Relaxed structures from a DFT study of the aqueous cleavage of the Si-O bond of Si(OH)2F-OSi(OH)3 (a cluster model of SiO2) by water (helped by H2SO4); 3 further explicit waters, its parts already together

They can include metastable forms and fragments. Learned potentials proposed many of the starting structures.

The reactants' complex (1 F, 15 H, 14 O, 1 S and 2 Si atoms, singlet), relaxed in B3LYP-D4 in a continuum of water:
33
pbc="F F F"
O 2.289 0.803 -2.261
Si 1.004 -0.003 -2.908
O 0.923 -1.559 -2.465
O 1.078 -0.047 -4.533
O -0.272 0.846 -2.372
Si -1.452 1.306 -1.376
O -0.864 1.654 0.1
O -2.702 0.295 -1.294
F -2.07 2.647 -2.007
O -1.777 0.378 2.317
O -1.503 -2.168 1.955
S -1.205 -2.573 0.463
O -2.364 -2.186 -0.343
O -0.014 -1.784 0.062
O -0.962 -3.996 0.507
O 1.701 -0.512 1.58
O 1.82 1.712 0.264
O 0.516 0.021 3.753
H 3.185 0.476 -2.438
H 0.602 -1.745 -1.549
H 1.271 0.765 -5.025
H 0.116 1.783 0.207
H -2.581 -0.623 -0.939
H -0.375 0.272 3.41
H -2.66 0.693 2.566
H 0.871 0.817 4.18
H -1.662 -1.165 2.065
H 1.248 -0.298 2.494
H 1.816 0.376 1.094
H 2.343 2.462 0.588
H 1.044 -1.046 1.034
H -1.501 0.899 1.522
H 2.138 1.502 -0.648

The products' complex (1 F, 15 H, 14 O, 1 S and 2 Si atoms, singlet), relaxed in B3LYP-D4 in a continuum of water:
33
pbc="F F F"
O 2.07 1.663 -1.492
Si 1.97 0.028 -1.681
O 2.878 -0.473 -2.941
O 0.363 -0.192 -1.879
O 2.566 -0.829 -0.439
Si 0.117 2.693 1.492
O 0.681 3.347 0.127
O 1.2 1.907 2.401
F -0.372 3.951 2.358
O -0.905 -2.437 -1.305
O 1.136 -0.76 1.89
S -0.073 -1.539 2.164
O -0.184 -2.743 1.357
O 0.181 -2.008 3.673
O -1.286 -0.727 2.172
O -1.184 1.757 1.156
O -1.772 1.165 -1.322
O -3.194 -0.926 -1.281
H 2.948 2.073 -1.544
H 2.76 -0.055 -3.807
H -0.042 -1.095 -1.721
H 1.157 2.756 -0.507
H 1.279 0.931 2.29
H -0.648 -2.672 -0.385
H -0.891 0.752 -1.605
H -2.467 -1.597 -1.27
H 2.079 -0.831 0.415
H -0.565 -2.543 4.01
H -1.29 0.883 1.613
H -2.429 0.353 -1.281
H -1.618 1.463 -0.37
H -0.783 -3.239 -1.837
H -3.681 -1.054 -0.451

An intermediate (1 F, 15 H, 14 O, 1 S and 2 Si atoms, singlet), relaxed in B3LYP-D4 in a continuum of water:
33
pbc="F F F"
O -3.097 -0.083 -1.299
Si -2.323 1.218 -0.71
O -3.386 2.427 -0.46
O -1.291 1.722 -1.905
O -1.498 0.817 0.622
Si -0.264 1.301 1.604
O 1.277 1.328 0.929
O -0.486 1.451 3.235
F -0.492 2.953 1.294
O -1.315 -2.069 -2.014
O 3.055 -2.69 -0.81
S 2.198 -1.532 -0.716
O 0.828 -1.836 -0.256
O 2.853 -0.638 0.41
O 2.173 -0.714 -1.94
O -0.021 -0.18 -3.198
O 2.164 -1.053 3.372
O 0.029 -0.525 1.965
H -2.561 -0.881 -1.516
H -3.894 2.457 0.365
H -0.759 2.523 -1.767
H 1.557 2.184 0.572
H -0.648 2.359 3.533
H -1.523 -2.943 -2.379
H -0.584 -0.985 -2.92
H 2.273 0.178 0.611
H 2.781 -1.156 2.626
H -0.463 0.618 -2.76
H 0.87 -0.329 -2.726
H 2.174 -1.911 3.827
H -0.615 -2.198 -1.333
H 0.793 -0.739 2.591
H 0.195 -1.073 1.154

An intermediate (1 F, 15 H, 14 O, 1 S and 2 Si atoms, singlet), relaxed in B3LYP-D4 in a continuum of water:
33
pbc="F F F"
O 1.395 -2.573 -0.814
Si 1.35 -0.96 -0.6
O 2.671 -0.374 0.208
O 1.269 -0.324 -2.105
O 0.106 -0.468 0.315
Si -0.793 -1.134 1.678
O -0.208 0.146 2.624
O 0.068 -2.566 1.59
F -1.707 -1.7 3.016
O 1.916 1.376 2.025
O 1.159 2.373 -1.739
S 0.311 3.011 -0.733
O -0.798 1.93 -0.326
O -0.459 4.133 -1.216
O 1.055 3.303 0.503
O -2.579 0.17 -1.458
O -1.18 -0.907 -3.258
O -2.218 -0.945 0.787
H 1.022 -3.037 -0.036
H 3.563 -0.448 -0.166
H 1.284 0.662 -2.138
H -0.5 0.154 3.548
H -0.175 -3.233 2.248
H 1.043 0.896 2.331
H 1.621 2.165 1.461
H 2.361 0.737 1.388
H -0.398 1.048 -0.033
H -2.135 1.036 -1.311
H -1.292 -1.869 -3.317
H -2.024 -0.316 -2.203
H -0.251 -0.763 -2.958
H -2.444 -0.337 -0.562
H -3.032 -1.187 1.254

An intermediate (1 F, 15 H, 14 O, 1 S and 2 Si atoms, singlet), relaxed in B3LYP-D4 in a continuum of water:
33
pbc="F F F"
O 1.208 -2.617 -0.904
Si 1.357 -1.031 -0.629
O 2.663 -0.575 0.238
O 1.269 -0.311 -2.083
O 0.089 -0.472 0.315
Si -0.857 -1.225 1.813
O -0.4 0.156 2.616
O 0.205 -2.488 1.664
F -1.703 -1.88 3.107
O 1.859 1.587 1.948
O 1.317 2.337 -1.671
S 0.291 2.942 -0.816
O -0.674 1.903 -0.355
O -0.365 4.091 -1.393
O 1.002 3.461 0.477
O -2.516 0.254 -1.339
O -1.224 -0.736 -3.266
O -2.2 -1.156 0.814
H 0.934 -3.118 -0.112
H 3.561 -0.733 -0.093
H 1.343 0.679 -2.08
H -0.731 0.235 3.524
H 0.089 -3.212 2.297
H 1.059 1.102 2.266
H 1.377 2.682 1.07
H 2.344 0.923 1.416
H -0.205 0.477 0.102
H -1.96 1.048 -1.11
H -1.362 -1.687 -3.4
H -2.022 -0.206 -2.14
H -0.286 -0.641 -2.978
H -2.431 -0.353 -0.525
H -3.032 -1.437 1.227
